Relaxed structures from a DFT study of CNC adsorbed on Ni(111)

They can include metastable forms and reference structures, such as a clean host or a free molecule. Learned potentials proposed many of the starting structures, and made any amorphous part.

A slab (C2NNi64, net moment 37.3 μB), relaxed in rev-vdW-DF2 with the first 32 atoms held:
67
Lattice="9.8909 0 0 -4.9455 8.5658 0 0 0 20" pbc="T T F"
Ni 0 0 6
Ni 2.473 0 6
Ni 4.946 0 6
Ni 7.418 0 6
Ni -1.236 2.141 6
Ni 1.236 2.141 6
Ni 3.709 2.141 6
Ni 6.182 2.141 6
Ni -2.473 4.283 6
Ni 0 4.283 6
Ni 2.473 4.283 6
Ni 4.946 4.283 6
Ni -3.709 6.424 6
Ni -1.236 6.424 6
Ni 1.236 6.424 6
Ni 3.709 6.424 6
Ni 0 1.428 8.019
Ni 2.473 1.428 8.019
Ni 4.946 1.428 8.019
Ni 7.418 1.428 8.019
Ni -1.236 3.569 8.019
Ni 1.236 3.569 8.019
Ni 3.709 3.569 8.019
Ni 6.182 3.569 8.019
Ni -2.473 5.71 8.019
Ni 0 5.71 8.019
Ni 2.473 5.71 8.019
Ni 4.946 5.71 8.019
Ni -3.709 7.852 8.019
Ni -1.236 7.852 8.019
Ni 1.236 7.852 8.019
Ni 3.709 7.852 8.019
Ni 1.247 0.71 10.033
Ni 6.187 0.703 10.009
Ni 0.003 2.856 10.022
Ni 2.469 2.853 10.02
Ni 4.927 2.866 9.99
Ni 7.43 2.856 10.009
Ni 1.23 5 10.028
Ni 3.709 5.001 10.02
Ni -2.463 7.133 10.035
Ni 2.474 7.135 10.022
Ni 4.954 7.131 10.033
Ni 3.736 0.702 10.065
Ni 8.657 0.712 10.057
Ni -1.242 4.989 10.063
Ni 6.206 4.979 10.065
Ni 0.004 7.146 10.063
Ni 6.074 2.204 11.939
Ni 1.245 2.13 12.027
Ni 3.649 2.153 12.015
Ni 0.036 4.288 12.03
Ni 2.475 4.282 12.021
Ni 4.905 4.329 12.015
Ni -3.687 6.415 12.04
Ni -1.229 6.42 12.049
Ni 1.25 6.391 12.03
Ni 3.724 6.423 12.027
Ni -4.908 8.544 12.031
Ni -2.453 8.551 12.04
Ni -1.182 2.135 12.08
Ni 2.506 8.522 12.08
Ni -2.454 4.267 12.231
Ni 0.023 8.557 12.231
C 6.296 0.787 13.267
C 7.412 2.72 13.266
N 6.638 1.878 13.987

A slab (C2NNi64, net moment 37.3 μB), relaxed in rev-vdW-DF2 with the first 32 atoms held:
67
Lattice="9.8909 0 0 -4.9455 8.5658 0 0 0 20" pbc="T T F"
Ni 0 0 6
Ni 2.473 0 6
Ni 4.946 0 6
Ni 7.418 0 6
Ni -1.236 2.141 6
Ni 1.236 2.141 6
Ni 3.709 2.141 6
Ni 6.182 2.141 6
Ni -2.473 4.283 6
Ni 0 4.283 6
Ni 2.473 4.283 6
Ni 4.946 4.283 6
Ni -3.709 6.424 6
Ni -1.236 6.424 6
Ni 1.236 6.424 6
Ni 3.709 6.424 6
Ni 0 1.428 8.019
Ni 2.473 1.428 8.019
Ni 4.946 1.428 8.019
Ni 7.418 1.428 8.019
Ni -1.236 3.569 8.019
Ni 1.236 3.569 8.019
Ni 3.709 3.569 8.019
Ni 6.182 3.569 8.019
Ni -2.473 5.71 8.019
Ni 0 5.71 8.019
Ni 2.473 5.71 8.019
Ni 4.946 5.71 8.019
Ni -3.709 7.852 8.019
Ni -1.236 7.852 8.019
Ni 1.236 7.852 8.019
Ni 3.709 7.852 8.019
Ni 1.242 0.72 10.035
Ni 3.715 0.715 10.033
Ni 6.188 0.722 10.036
Ni 8.66 0.707 10.02
Ni 0.022 2.857 10.01
Ni 7.406 2.858 10.012
Ni -1.231 4.988 10.028
Ni 1.253 4.998 10.023
Ni 3.713 4.982 10.028
Ni 6.173 4.998 10.023
Ni -2.471 7.138 10.032
Ni 0.011 7.138 10.032
Ni 2.485 7.144 10.035
Ni 4.945 7.143 10.034
Ni 2.466 2.836 10.073
Ni 4.963 2.837 10.076
Ni 3.716 2.135 12.05
Ni -1.228 2.283 11.957
Ni -2.498 4.343 12.009
Ni 0.036 4.343 12.008
Ni 2.481 4.273 12.037
Ni 4.948 4.275 12.036
Ni -1.229 6.424 12.028
Ni 1.251 6.417 12.031
Ni 3.716 6.411 12.018
Ni 6.183 6.418 12.031
Ni -2.436 8.545 12.03
Ni -0.021 8.547 12.029
Ni -4.898 8.529 12.079
Ni 2.441 8.53 12.082
Ni 1.246 2.123 12.229
Ni 6.19 2.125 12.231
C -0.103 1.373 13.271
C 7.545 1.374 13.271
N 8.669 1.616 13.986
